Relaxed structures from a DFT study of interstitial H in amorphous In-Ga-Zn oxide (In:Ga:Zn = 1:3:6)

They can include metastable forms and reference structures, such as a clean host or a free molecule. Learned potentials proposed many of the starting structures, and made any amorphous part.

A periodic cell (Ga21HIn7O84Zn42, charge -1), relaxed in r2SCAN:
155
Lattice="12.3828 0 0 0 12.3828 0 0 0 12.3828" pbc="T T T"
Zn 0.27 3.891 0.177
O 10.687 3.949 0.219
O 0.266 2.002 0.374
O 3.76 2.923 0.587
O 0.724 7.575 0.588
O 2.969 5.495 0.679
Ga 5.061 1.675 0.843
Ga 1.107 9.388 0.786
O 11.702 9.94 0.781
Ga 7.716 10.123 0.808
Zn 10.469 8.467 0.889
Zn 11.248 11.82 0.942
O 9.864 6.69 0.991
O 2.439 0.04 1.145
O 6.841 2.131 1.151
O 9.951 0.819 1.296
Zn 7.452 3.943 1.33
Ga 5.424 8.759 1.288
Zn 8.05 0.564 1.4
Zn 4.636 6.08 1.393
Ga 1.191 1.256 1.726
O 7.205 8.386 1.821
Zn 2.401 4.202 2.043
O 0.323 4.922 1.985
Zn 8.225 6.537 2.05
Zn 10.762 4.343 2.117
O 6.223 5.261 2.185
Ga 0.395 6.742 2.193
O 1.946 9.739 2.325
O 7.782 11.211 2.283
O 12.316 0.117 2.509
O 4.787 10.19 2.487
Zn 3.724 11.785 2.519
O 4.747 1.141 2.597
O 8.871 4.449 2.607
O 4.668 7.606 2.626
O 1.833 2.54 2.95
O 11.422 7.73 3.077
Zn 10.601 0.931 3.232
O 1.697 7.146 3.447
Zn 3.27 8.765 3.422
Zn 1.061 11.174 3.35
Zn 6.499 1.582 3.501
Zn 6.369 10.753 3.527
O 10.976 2.93 3.617
O 3.589 4.59 3.608
O 8.456 1.568 3.666
Zn 3.706 2.357 3.764
Ga 5.446 4.822 3.79
Zn 6.425 7.772 3.763
Ga 9.138 3.245 4.009
O 8.324 7.035 3.98
O 2.605 12.052 4.11
Ga 10.111 7.41 4.321
Zn 0.42 3.018 4.355
O 5.7 3.134 4.425
Zn 0.555 8.411 4.416
Zn 2.275 5.721 4.555
O 10.184 12.092 4.707
O 6.449 12.354 4.657
O 0.219 10.228 4.751
O 6.489 9.333 4.92
O 5.972 6.088 5.038
Zn 8.333 12.347 5.093
O 3.121 9.032 5.35
O 10.275 5.912 5.363
O 9.962 8.976 5.367
Ga 10.957 10.617 5.356
O 0.565 1.471 5.528
O 8.411 3.802 5.537
Ga 2.191 0.629 5.568
O 1.088 4.456 5.569
O 3.765 1.656 5.656
In 8.044 5.832 5.848
Zn 8.103 9.317 6.044
Zn 4.859 9.482 6.033
Zn 5.275 0.34 6.109
O 0.206 7.654 6.194
Zn 5.062 3.069 6.28
O 2.861 6.317 6.318
Zn 4.768 6.33 6.54
In 11.85 5.575 6.684
O 8.416 11.179 6.76
In 2.11 8.183 7.031
O 7.868 7.617 7.112
O 6.297 1.812 7.175
Zn 12.256 2.05 7.184
Zn 7.973 2.934 7.186
Ga 2.364 4.614 7.174
Zn 11.018 8.496 7.171
O 11.293 10.46 7.217
O 5.243 11.085 7.151
O 2.17 0 7.325
O 4.314 4.448 7.377
O 4.908 8.04 7.445
O 11.348 3.657 7.797
O 7.462 4.89 7.769
Zn 0.652 11.165 7.76
Zn 9.978 12.019 7.919
O 9.224 1.656 7.998
O 1.761 2.97 8.105
O 10.647 6.802 8.062
Zn 7.026 11.06 8.107
O 1.094 5.556 8.15
O 2.204 9.939 8.3
O 11.915 0.437 8.371
Ga 6.503 7.963 8.353
Zn 3.779 11.237 8.387
Ga 2.508 1.392 8.566
Zn 8.925 5.993 8.68
H 1.012 7.961 8.789
O 4.19 0.898 8.884
Zn 5.741 4.681 8.924
Ga 5.881 1.511 8.977
Ga 10.104 2.801 9.119
O 7.153 9.439 9.221
Zn 12.009 7.37 9.437
In 0.347 4.209 9.501
O 5.998 6.681 9.617
O 9.316 11.294 9.605
O 6.693 12.343 9.646
O 6.309 3.027 9.833
O 9.401 4.377 9.797
O 11.1 8.983 9.991
Zn 2.616 9.29 10.113
O 1.755 0.773 10.164
Ga 12.295 0.83 10.169
O 11.621 2.545 10.235
In 9.039 9.231 10.192
O 4.107 10.756 10.336
O 8.737 7.085 10.398
O 4.332 4.923 10.45
Ga 8.434 0.158 10.564
O 11.959 5.91 10.719
Ga 4.462 6.745 10.71
O 2.833 7.49 10.667
O 9.085 1.842 10.849
Zn 7.88 3.433 10.81
Zn 11.879 10.285 11.038
O 1.595 4.302 11.197
Ga 5.791 11.383 11.211
Zn 7.113 6.641 11.396
O 11.545 12.119 11.375
In 9.954 5.619 11.546
O 1.549 10.194 11.532
Zn 1.451 6.402 11.58
In 2.83 12.024 11.555
Ga 3.358 4.156 11.739
O 4.797 0.384 11.96
O 7.567 11.88 12.04
O 7.813 4.926 12.061
Zn 10.579 2.021 12.27
O 5.405 7.186 12.276
O 9.132 9.488 12.265
O 6.029 9.879 12.298

A periodic cell (Ga21HIn7O84Zn42, charge -1), relaxed in HSE06:
155
Lattice="12.3828 0 0 0 12.3828 0 0 0 12.3828" pbc="T T T"
Zn 0.262 3.884 0.161
O 10.683 3.947 0.216
O 0.263 1.999 0.378
O 3.766 2.93 0.584
O 0.732 7.574 0.596
O 2.976 5.496 0.668
Ga 1.104 9.383 0.79
O 11.702 9.937 0.78
Ga 7.704 10.124 0.803
Ga 5.051 1.675 0.853
Zn 10.452 8.476 0.866
Zn 11.266 11.833 0.937
O 9.854 6.7 0.965
O 2.432 0.044 1.137
O 6.829 2.125 1.178
O 9.95 0.818 1.297
Zn 7.444 3.944 1.331
Ga 5.426 8.77 1.294
Zn 8.052 0.558 1.386
Zn 4.642 6.096 1.383
Ga 1.192 1.26 1.727
O 7.203 8.391 1.821
Zn 2.408 4.21 2.045
O 0.332 4.918 1.97
Zn 10.772 4.313 2.114
Zn 8.245 6.531 2.057
O 6.213 5.255 2.188
Ga 0.397 6.733 2.191
O 1.941 9.744 2.321
O 7.777 11.209 2.27
O 12.318 0.125 2.507
O 4.784 10.196 2.482
Zn 3.708 11.787 2.524
O 4.736 1.137 2.597
O 8.877 4.444 2.601
O 4.667 7.617 2.617
O 1.833 2.541 2.948
O 11.414 7.688 3.086
Zn 10.592 0.931 3.233
O 1.69 7.141 3.445
Zn 3.265 8.769 3.42
Zn 1.054 11.174 3.355
Zn 6.496 1.587 3.505
Zn 6.369 10.754 3.519
O 10.974 2.934 3.626
O 3.583 4.606 3.609
O 8.458 1.577 3.681
Zn 3.706 2.354 3.764
Ga 5.437 4.824 3.788
Zn 6.428 7.771 3.758
Ga 9.136 3.251 4.009
O 8.328 7.024 3.982
O 2.591 12.052 4.12
Ga 10.109 7.396 4.335
Zn 0.426 3.018 4.362
O 5.68 3.138 4.419
Zn 0.53 8.396 4.405
Zn 2.275 5.732 4.571
O 0.196 10.212 4.727
O 10.179 12.08 4.699
O 6.45 12.355 4.651
O 6.49 9.332 4.912
O 5.971 6.081 5.035
Zn 8.333 12.353 5.098
O 10.271 5.916 5.393
O 3.13 9.022 5.355
O 9.964 8.97 5.364
Ga 10.95 10.611 5.351
O 0.576 1.484 5.542
O 8.4 3.813 5.527
Ga 2.193 0.633 5.575
O 1.085 4.465 5.582
O 3.766 1.647 5.653
In 8.036 5.831 5.848
Zn 8.103 9.312 6.034
Zn 4.869 9.476 6.045
Zn 5.287 0.336 6.11
O 0.211 7.65 6.191
Zn 5.05 3.06 6.28
O 2.853 6.327 6.337
Zn 4.761 6.334 6.533
In 11.851 5.579 6.697
O 8.412 11.174 6.759
In 2.1 8.192 7.018
O 7.873 7.608 7.1
O 6.297 1.817 7.177
Zn 12.274 2.054 7.205
Zn 7.976 2.943 7.183
Ga 2.357 4.62 7.181
Zn 11.026 8.494 7.155
O 11.299 10.467 7.204
O 5.244 11.087 7.158
O 2.17 0.01 7.332
O 4.303 4.449 7.369
O 4.936 8.033 7.442
O 11.359 3.666 7.806
O 7.472 4.898 7.766
Zn 0.655 11.17 7.763
Zn 9.981 12.011 7.925
O 9.237 1.673 7.994
O 1.766 2.97 8.116
O 10.656 6.807 8.062
Zn 7.03 11.051 8.119
O 1.087 5.55 8.155
O 2.206 9.934 8.291
O 11.923 0.438 8.385
Ga 6.521 7.946 8.351
Zn 3.779 11.243 8.392
Ga 2.507 1.394 8.577
Zn 8.939 5.991 8.683
H 1.014 7.961 8.774
O 4.189 0.911 8.882
Zn 5.736 4.677 8.92
Ga 5.88 1.51 8.973
Ga 10.12 2.806 9.115
O 7.178 9.418 9.21
Zn 11.996 7.371 9.449
In 0.348 4.219 9.507
O 5.999 6.675 9.615
O 9.298 11.292 9.603
O 6.686 12.346 9.649
O 6.317 3.025 9.819
O 9.412 4.373 9.8
O 11.093 8.992 9.999
Zn 2.614 9.293 10.113
O 1.76 0.768 10.172
Ga 12.303 0.837 10.177
O 11.633 2.55 10.228
In 9.042 9.227 10.194
O 4.1 10.77 10.345
O 8.747 7.081 10.4
O 4.337 4.923 10.459
Ga 8.426 0.157 10.56
O 11.961 5.904 10.727
Ga 4.469 6.742 10.711
O 2.845 7.489 10.656
O 9.086 1.832 10.845
Zn 7.889 3.429 10.795
Zn 11.884 10.284 11.052
O 1.598 4.299 11.193
Ga 5.782 11.397 11.222
Zn 7.117 6.624 11.386
O 11.548 12.123 11.369
In 9.955 5.61 11.546
O 1.554 10.191 11.541
Zn 1.471 6.404 11.589
In 2.828 12.023 11.56
Ga 3.356 4.157 11.738
O 4.786 0.389 11.969
O 7.557 11.884 12.032
O 7.817 4.913 12.056
Zn 10.573 2.018 12.268
O 5.411 7.192 12.267
O 9.114 9.497 12.254
O 6.019 9.888 12.302

A periodic cell (Ga21HIn7O84Zn42, charge -1), relaxed in r2SCAN:
155
Lattice="12.3828 0 0 0 12.3828 0 0 0 12.3828" pbc="T T T"
Zn 0.231 3.857 0.143
O 0.242 1.95 0.288
O 10.656 3.921 0.302
O 3.708 2.893 0.599
O 0.741 7.565 0.601
O 2.997 5.475 0.652
Ga 1.049 9.407 0.775
Ga 7.739 10.109 0.777
Zn 11.23 11.721 0.771
Ga 5.031 1.661 0.852
Zn 10.471 8.469 0.865
O 9.879 6.694 0.987
O 11.681 9.89 0.996
O 2.444 0.058 1.124
O 6.815 2.125 1.105
O 9.938 0.727 1.215
Zn 7.452 3.923 1.32
Ga 5.448 8.746 1.261
Zn 8.03 0.563 1.429
Zn 4.665 6.055 1.361
Ga 1.147 1.224 1.683
O 7.231 8.356 1.776
Zn 2.418 4.128 1.985
O 0.343 4.919 1.968
Zn 8.261 6.528 2.061
Zn 10.796 4.368 2.183
O 6.207 5.202 2.17
Ga 0.403 6.744 2.209
O 1.992 9.757 2.272
O 7.789 11.181 2.259
O 12.291 0.071 2.425
O 4.809 10.174 2.434
Zn 3.674 11.72 2.499
O 4.712 1.103 2.591
O 8.873 4.45 2.597
O 4.692 7.581 2.587
O 1.77 2.507 2.921
Zn 10.603 0.869 3.126
O 11.451 7.673 3.151
Zn 3.26 8.724 3.34
Zn 1.02 11.135 3.292
Zn 6.442 1.554 3.495
O 1.692 7.151 3.49
Zn 6.372 10.715 3.487
O 8.398 1.544 3.551
O 10.961 2.87 3.59
O 3.576 4.497 3.564
Zn 6.428 7.727 3.743
Zn 3.616 2.243 3.774
Ga 5.429 4.745 3.765
Ga 9.118 3.186 3.959
O 8.345 7.032 3.977
O 2.548 12.058 4.084
Zn 0.397 2.965 4.36
O 5.67 3.08 4.447
Ga 10.115 7.424 4.37
Zn 2.246 5.611 4.456
Zn 0.513 8.387 4.484
O 10.124 12.066 4.585
O 6.408 12.313 4.621
O 0.204 10.217 4.722
O 6.557 9.3 4.877
O 6.01 6.027 4.973
Zn 8.294 12.294 5.008
O 3.235 9.065 5.248
Ga 10.943 10.646 5.3
O 10.31 5.903 5.371
O 10.007 8.972 5.419
O 8.425 3.758 5.497
Ga 2.151 0.513 5.621
O 0.572 1.45 5.571
O 1.045 4.454 5.578
O 3.718 1.579 5.682
In 8.077 5.793 5.802
Zn 4.959 9.469 5.981
Zn 5.266 0.296 6.094
Zn 8.146 9.301 6.051
O 2.964 6.202 6.167
Zn 5.014 3 6.281
O 0.305 7.781 6.383
Zn 4.871 6.203 6.513
In 11.881 5.678 6.718
O 8.336 11.199 6.713
In 2.363 8.069 6.842
Ga 2.379 4.623 7.147
O 7.864 7.576 7.085
O 11.153 10.704 7.149
O 5.224 11.045 7.144
O 6.293 1.769 7.151
Zn 12.285 2.18 7.174
Zn 7.943 2.929 7.154
O 4.331 4.406 7.389
O 4.919 7.955 7.358
Zn 11.119 8.697 7.372
O 2.128 12.272 7.411
O 7.447 4.871 7.719
O 11.38 3.777 7.829
Zn 9.86 12.151 7.851
O 9.219 1.724 7.991
O 10.609 6.833 8.033
Zn 0.37 11.425 8.047
O 1.779 3.008 8.077
Zn 7.008 11.05 8.104
O 1.199 5.681 8.159
Ga 6.5 7.934 8.312
O 2.558 9.465 8.407
Zn 3.787 11.246 8.394
O 11.854 0.752 8.471
Ga 2.479 1.398 8.56
Zn 8.881 5.992 8.643
H 1.645 9.878 8.556
O 4.171 0.889 8.83
Ga 5.868 1.485 8.949
Zn 5.761 4.638 8.895
Ga 10.146 2.842 9.112
O 7.147 9.41 9.183
In 0.408 4.281 9.476
O 9.277 11.35 9.547
O 6.031 6.646 9.592
O 11.113 9.078 9.631
O 6.678 12.336 9.643
Zn 11.446 7.256 9.73
O 6.317 2.993 9.801
O 9.362 4.395 9.788
In 9.055 9.317 10.148
O 1.801 1.005 10.246
Ga 12.327 0.997 10.315
O 11.61 2.704 10.31
Zn 12.367 10.455 10.279
O 4.143 10.794 10.334
O 4.372 4.838 10.44
O 8.824 7.117 10.387
Zn 2.976 9.227 10.409
Ga 8.421 0.183 10.561
O 2.854 7.373 10.618
Ga 4.5 6.648 10.691
O 9.091 1.855 10.842
Zn 7.859 3.42 10.791
O 11.948 5.857 10.81
O 1.599 4.304 11.203
Ga 5.811 11.41 11.234
O 11.674 11.996 11.268
Zn 7.163 6.697 11.369
In 2.804 12.074 11.531
In 9.888 5.529 11.606
O 1.651 10.149 11.552
Ga 3.358 4.108 11.718
Zn 1.517 6.369 11.673
O 4.787 0.4 11.941
O 7.785 4.929 12.043
O 7.569 11.882 12.033
O 5.426 7.168 12.238
O 9.151 9.493 12.209
Zn 10.505 2.032 12.308
O 6.048 9.859 12.258

A periodic cell (Ga21HIn7O84Zn42, charge -1), relaxed in HSE06:
155
Lattice="12.3828 0 0 0 12.3828 0 0 0 12.3828" pbc="T T T"
Zn 0.23 3.863 0.135
O 0.246 1.967 0.317
O 10.654 3.915 0.294
O 3.722 2.909 0.597
O 3.007 5.477 0.643
O 0.746 7.561 0.614
Zn 10.447 8.484 0.844
Ga 1.04 9.402 0.789
Ga 7.722 10.116 0.77
Zn 11.252 11.727 0.77
Ga 5.023 1.66 0.857
O 9.862 6.707 0.96
O 11.675 9.884 1.007
O 2.441 0.068 1.117
O 6.803 2.119 1.13
O 9.946 0.728 1.215
Zn 7.444 3.922 1.321
Ga 5.452 8.757 1.268
Zn 8.041 0.562 1.413
Zn 4.675 6.071 1.352
Ga 1.154 1.231 1.694
O 7.228 8.366 1.78
Zn 2.438 4.131 1.987
O 0.352 4.914 1.963
Zn 8.278 6.521 2.068
Zn 10.806 4.327 2.176
O 6.201 5.199 2.172
Ga 0.405 6.733 2.212
O 7.78 11.186 2.244
O 1.984 9.761 2.278
O 12.298 0.078 2.427
O 4.804 10.181 2.428
Zn 3.659 11.723 2.501
O 4.707 1.096 2.587
O 8.88 4.441 2.59
O 4.691 7.592 2.577
O 1.785 2.51 2.929
Zn 10.6 0.866 3.126
O 11.438 7.622 3.163
Zn 3.259 8.732 3.335
Zn 1.013 11.136 3.305
Zn 6.442 1.56 3.495
O 1.681 7.15 3.496
Zn 6.369 10.72 3.478
O 8.401 1.553 3.565
O 10.96 2.874 3.604
O 3.573 4.532 3.564
Zn 6.433 7.73 3.736
Zn 3.628 2.239 3.773
Ga 5.423 4.753 3.763
Ga 9.117 3.194 3.96
O 8.345 7.014 3.98
O 2.54 12.056 4.096
Zn 0.408 2.975 4.36
O 5.642 3.084 4.433
Ga 10.107 7.405 4.386
Zn 2.25 5.627 4.479
Zn 0.477 8.372 4.474
O 10.12 12.051 4.575
O 6.41 12.318 4.614
O 0.182 10.201 4.71
O 6.557 9.303 4.867
O 6.005 6.023 4.974
Zn 8.295 12.3 5.01
O 3.255 9.063 5.246
Ga 10.93 10.634 5.295
O 10.301 5.901 5.403
O 10.001 8.965 5.404
O 8.406 3.77 5.485
Ga 2.155 0.528 5.622
O 0.588 1.472 5.575
O 1.044 4.468 5.595
O 3.725 1.574 5.677
In 8.065 5.792 5.806
Zn 8.146 9.298 6.037
Zn 4.974 9.467 5.997
Zn 5.282 0.296 6.096
O 2.946 6.222 6.199
Zn 5.004 2.997 6.279
O 0.306 7.777 6.383
Zn 4.857 6.216 6.505
In 11.879 5.677 6.731
O 8.33 11.196 6.71
In 2.347 8.095 6.812
O 7.873 7.568 7.074
O 11.148 10.698 7.135
O 6.291 1.781 7.153
Zn 12.298 2.19 7.181
Zn 7.948 2.936 7.151
Ga 2.368 4.632 7.164
O 5.229 11.051 7.153
O 4.32 4.413 7.377
O 4.952 7.955 7.355
Zn 11.133 8.702 7.386
O 2.137 12.29 7.404
O 7.456 4.878 7.719
O 11.386 3.781 7.842
Zn 9.862 12.142 7.852
O 9.225 1.736 7.988
O 10.618 6.833 8.032
Zn 0.379 11.414 8.037
O 1.783 3.01 8.089
Zn 7.016 11.045 8.117
O 1.178 5.667 8.174
Ga 6.52 7.918 8.309
O 11.847 0.748 8.448
O 2.576 9.446 8.389
Zn 3.79 11.258 8.397
Ga 2.479 1.399 8.565
Zn 8.895 5.981 8.649
H 1.676 9.86 8.552
O 4.171 0.906 8.828
Ga 5.867 1.489 8.947
Zn 5.754 4.636 8.891
Ga 10.157 2.837 9.112
O 7.172 9.391 9.172
In 0.4 4.278 9.49
O 9.252 11.347 9.542
O 6.032 6.642 9.589
O 6.668 12.341 9.646
Zn 11.426 7.242 9.735
O 11.094 9.066 9.653
O 6.322 2.994 9.79
O 9.376 4.385 9.793
In 9.055 9.316 10.149
O 1.799 0.992 10.245
Ga 12.326 0.968 10.275
O 11.621 2.68 10.301
Zn 0.005 10.446 10.266
O 4.13 10.809 10.34
O 4.374 4.842 10.446
O 8.835 7.107 10.386
Zn 2.954 9.237 10.403
Ga 8.41 0.181 10.558
O 2.874 7.382 10.627
Ga 4.509 6.648 10.696
O 9.092 1.842 10.841
Zn 7.869 3.411 10.777
O 11.939 5.847 10.818
O 1.601 4.31 11.199
Ga 5.795 11.423 11.241
O 11.676 11.998 11.264
Zn 7.169 6.678 11.357
In 2.792 12.072 11.536
In 9.885 5.517 11.612
O 1.661 10.147 11.583
Ga 3.357 4.114 11.716
Zn 1.537 6.377 11.681
O 4.77 0.406 11.944
O 7.79 4.914 12.038
O 7.553 11.888 12.025
O 5.44 7.173 12.23
O 9.125 9.5 12.197
Zn 10.53 2.019 12.295
O 6.034 9.87 12.261

A periodic cell (Ga21HIn7O84Zn42, charge -1), relaxed in r2SCAN:
155
Lattice="12.3828 0 0 0 12.3828 0 0 0 12.3828" pbc="T T T"
Zn 0.297 3.91 0.176
O 10.712 3.903 0.223
O 0.36 2.067 0.481
O 3.722 2.848 0.494
O 0.683 7.628 0.522
O 11.707 10.04 0.644
Ga 7.833 10.088 0.639
O 3.017 5.467 0.737
Ga 1.108 9.458 0.71
Ga 5.076 1.682 0.842
Zn 10.575 8.463 0.805
O 9.879 6.727 0.928
Zn 11.33 11.914 1.075
O 2.5 0.051 1.182
O 6.869 2.094 1.204
Ga 5.505 8.77 1.184
Zn 8.112 0.525 1.333
Zn 7.511 3.901 1.355
Zn 4.692 6.059 1.382
O 9.979 0.896 1.451
O 7.308 8.364 1.621
Ga 1.283 1.279 1.786
O 0.345 4.95 1.978
Zn 8.262 6.537 1.998
Zn 2.408 4.204 2.072
Zn 10.837 4.254 2.135
Ga 0.439 6.773 2.139
O 6.274 5.238 2.178
O 7.894 11.133 2.155
O 1.883 9.691 2.317
O 4.856 10.206 2.352
Zn 3.786 11.792 2.541
O 0.02 0.149 2.599
O 4.762 1.167 2.602
O 8.935 4.432 2.605
O 4.772 7.627 2.563
O 1.891 2.562 3.018
O 11.465 7.785 3.01
Zn 10.648 0.956 3.331
Zn 3.301 8.741 3.274
O 1.718 7.131 3.431
Zn 6.47 10.736 3.394
Zn 1.142 11.156 3.381
Zn 6.551 1.586 3.465
O 3.643 4.582 3.618
O 11.031 2.946 3.687
Zn 6.451 7.747 3.721
O 8.479 1.603 3.811
Zn 3.736 2.346 3.812
Ga 5.497 4.792 3.784
O 8.354 7.057 3.916
Ga 9.19 3.275 4.053
Ga 10.143 7.444 4.237
O 2.686 12.013 4.167
Zn 0.477 2.999 4.411
O 5.736 3.114 4.449
Zn 0.584 8.395 4.415
Zn 2.292 5.685 4.519
O 6.483 12.306 4.57
O 6.572 9.343 4.817
O 0.265 10.21 4.761
O 10.22 12.101 4.769
O 6.035 6.082 5.001
Zn 8.353 0.005 5.126
O 3.226 9.051 5.183
O 10.355 5.97 5.296
O 10 8.981 5.329
Ga 11.018 10.623 5.375
Ga 2.211 0.552 5.645
O 0.623 1.449 5.563
O 8.506 3.87 5.585
O 1.114 4.466 5.593
O 3.77 1.622 5.693
In 8.106 5.885 5.821
Zn 4.942 9.506 5.892
Zn 5.299 0.331 6.004
Zn 8.147 9.342 5.996
Zn 5.064 3.045 6.297
O 2.922 6.285 6.255
O 0.309 7.695 6.276
Zn 4.828 6.266 6.493
In 11.891 5.601 6.682
O 8.414 11.193 6.767
In 2.327 8.193 6.87
O 6.326 1.779 7.128
O 7.83 7.652 7.054
Zn 11.026 8.468 7.122
O 5.213 11.085 7.063
Zn 12.266 2.08 7.187
Zn 7.978 2.948 7.177
Ga 2.375 4.633 7.194
O 11.273 10.427 7.228
O 4.878 8.041 7.318
O 4.322 4.44 7.373
O 2.145 12.3 7.425
O 7.395 4.893 7.732
O 11.352 3.7 7.775
Zn 9.999 12.049 7.864
O 9.189 1.659 8.017
O 10.551 6.744 7.971
Zn 0.607 11.039 7.992
Zn 6.954 11.068 8.021
O 1.774 2.987 8.112
O 1.145 5.632 8.175
O 11.832 0.522 8.306
Ga 6.44 7.955 8.278
O 2.261 9.702 8.283
Zn 3.742 11.233 8.302
Ga 2.484 1.395 8.614
Zn 8.857 5.853 8.656
O 4.187 0.923 8.869
Ga 5.887 1.502 8.925
Zn 5.701 4.665 8.917
O 7.1 9.444 9.136
Ga 10.144 2.74 9.151
In 0.311 4.249 9.468
O 5.922 6.692 9.555
O 9.46 11.28 9.643
O 6.751 12.341 9.578
Zn 11.132 7.543 9.67
O 6.294 3.016 9.794
O 9.407 4.327 9.792
In 9.022 9.072 9.875
O 0.097 10.847 9.919
Ga 12.275 0.656 10.129
Zn 2.864 9.315 10.14
O 1.751 0.817 10.23
O 11.7 2.514 10.194
O 4.205 10.815 10.221
O 8.66 6.957 10.365
Ga 8.474 0.189 10.487
O 4.313 4.889 10.458
O 2.765 7.453 10.491
H 0.814 10.567 10.54
O 11.83 6.045 10.63
Ga 4.391 6.711 10.661
O 9.069 1.87 10.83
Zn 7.851 3.404 10.786
Zn 10.879 10.625 11.084
Ga 5.86 11.379 11.135
O 1.537 4.471 11.187
Zn 1.285 6.524 11.39
Zn 7.04 6.594 11.373
O 11.235 0.121 11.548
In 9.885 5.518 11.584
O 1.941 10.19 11.643
In 2.928 12.094 11.57
Ga 3.295 4.18 11.754
O 4.896 0.358 11.967
O 9.293 9.541 12.008
O 7.648 11.88 11.973
O 7.777 4.883 12.064
O 5.345 7.184 12.216
O 6.135 9.839 12.15
Zn 10.654 1.954 12.257

A periodic cell (Ga21HIn7O84Zn42, charge -1), relaxed in HSE06:
155
Lattice="12.3828 0 0 0 12.3828 0 0 0 12.3828" pbc="T T T"
Zn 0.292 3.905 0.163
O 10.709 3.899 0.222
O 0.357 2.068 0.491
O 3.738 2.863 0.501
O 0.692 7.625 0.531
O 11.708 10.033 0.627
Ga 7.816 10.097 0.642
O 3.02 5.468 0.721
Ga 1.105 9.454 0.705
Zn 10.555 8.473 0.766
Ga 5.067 1.676 0.85
O 9.872 6.736 0.903
Zn 11.341 11.914 1.065
O 2.495 0.06 1.169
O 6.856 2.09 1.224
Ga 5.505 8.777 1.19
Zn 8.114 0.526 1.329
O 9.98 0.887 1.443
Zn 7.498 3.904 1.36
Zn 4.691 6.074 1.371
O 7.3 8.37 1.633
Ga 1.282 1.28 1.788
O 0.353 4.948 1.967
Zn 8.282 6.542 2.002
Zn 2.416 4.212 2.073
Zn 10.845 4.232 2.132
Ga 0.438 6.766 2.14
O 6.257 5.232 2.18
O 7.886 11.138 2.15
O 1.885 9.702 2.302
O 4.855 10.21 2.35
Zn 3.765 11.786 2.539
O 0.02 0.148 2.59
O 4.754 1.152 2.599
O 8.94 4.43 2.598
O 4.765 7.636 2.552
O 1.893 2.561 3.017
O 11.456 7.739 3.03
Zn 10.643 0.955 3.324
Zn 3.289 8.74 3.273
O 1.711 7.133 3.43
Zn 6.465 10.74 3.392
Zn 1.131 11.151 3.382
Zn 6.543 1.591 3.472
O 3.629 4.608 3.615
O 11.028 2.947 3.693
Zn 6.452 7.746 3.713
O 8.479 1.609 3.808
Zn 3.733 2.329 3.808
Ga 5.479 4.796 3.78
O 8.356 7.043 3.919
Ga 9.187 3.278 4.045
O 2.666 12.016 4.172
Ga 10.136 7.427 4.258
Zn 0.482 3.004 4.416
O 5.7 3.116 4.437
Zn 0.549 8.377 4.409
Zn 2.29 5.702 4.538
O 6.486 12.31 4.57
O 0.242 10.194 4.74
O 6.575 9.34 4.81
O 10.217 12.091 4.756
O 6.027 6.076 4.996
Zn 8.356 0.006 5.123
O 3.241 9.046 5.185
O 10.342 5.977 5.342
O 10.001 8.977 5.324
Ga 11.011 10.62 5.369
Ga 2.208 0.557 5.649
O 0.632 1.466 5.576
O 8.479 3.876 5.561
O 1.107 4.48 5.607
O 3.77 1.608 5.691
In 8.088 5.878 5.819
Zn 4.956 9.499 5.906
Zn 5.311 0.328 6.011
Zn 8.147 9.335 5.989
Zn 5.047 3.035 6.295
O 2.911 6.301 6.277
O 0.315 7.695 6.277
Zn 4.817 6.274 6.486
In 11.891 5.608 6.703
In 2.318 8.211 6.848
O 8.413 11.188 6.767
O 7.84 7.639 7.045
O 6.325 1.789 7.129
Zn 11.028 8.471 7.109
O 5.22 11.085 7.07
Zn 12.28 2.088 7.206
Zn 7.985 2.957 7.171
Ga 2.366 4.64 7.202
O 11.279 10.434 7.216
O 4.909 8.037 7.318
O 4.313 4.444 7.362
O 2.145 12.308 7.428
O 7.415 4.903 7.729
O 11.362 3.712 7.788
Zn 10.001 12.045 7.873
O 9.205 1.677 8.008
O 10.577 6.763 7.993
Zn 0.607 11.049 7.997
Zn 6.962 11.057 8.034
O 1.781 2.987 8.119
O 1.138 5.626 8.184
O 11.835 0.529 8.32
Ga 6.462 7.938 8.278
O 2.271 9.694 8.271
Zn 3.746 11.239 8.305
Ga 2.487 1.397 8.619
Zn 8.879 5.857 8.661
O 4.19 0.933 8.857
Ga 5.888 1.501 8.92
Zn 5.697 4.662 8.908
O 7.123 9.424 9.131
Ga 10.155 2.743 9.152
In 0.311 4.257 9.476
O 5.925 6.683 9.551
O 9.451 11.286 9.648
O 6.746 12.344 9.581
Zn 11.142 7.537 9.702
O 6.303 3.015 9.777
O 9.416 4.324 9.797
In 9.024 9.067 9.896
O 0.117 10.842 9.916
Ga 12.286 0.672 10.133
Zn 2.856 9.313 10.134
O 1.76 0.814 10.233
O 11.709 2.522 10.192
O 4.199 10.825 10.228
O 8.669 6.949 10.371
Ga 8.465 0.188 10.49
O 4.321 4.889 10.464
O 2.783 7.453 10.501
H 0.825 10.567 10.541
O 11.837 6.029 10.652
Ga 4.402 6.706 10.663
O 9.073 1.861 10.822
Zn 7.858 3.4 10.771
Zn 10.89 10.632 11.059
Ga 5.848 11.391 11.146
O 1.545 4.458 11.183
Zn 1.31 6.512 11.41
Zn 7.044 6.571 11.363
O 11.253 0.12 11.54
In 9.885 5.505 11.587
O 1.941 10.189 11.642
In 2.922 12.085 11.57
Ga 3.3 4.177 11.751
O 4.879 0.365 11.966
O 9.27 9.559 12.011
O 7.629 11.889 11.969
O 7.783 4.868 12.062
O 5.357 7.188 12.208
O 6.124 9.851 12.159
Zn 10.655 1.947 12.256
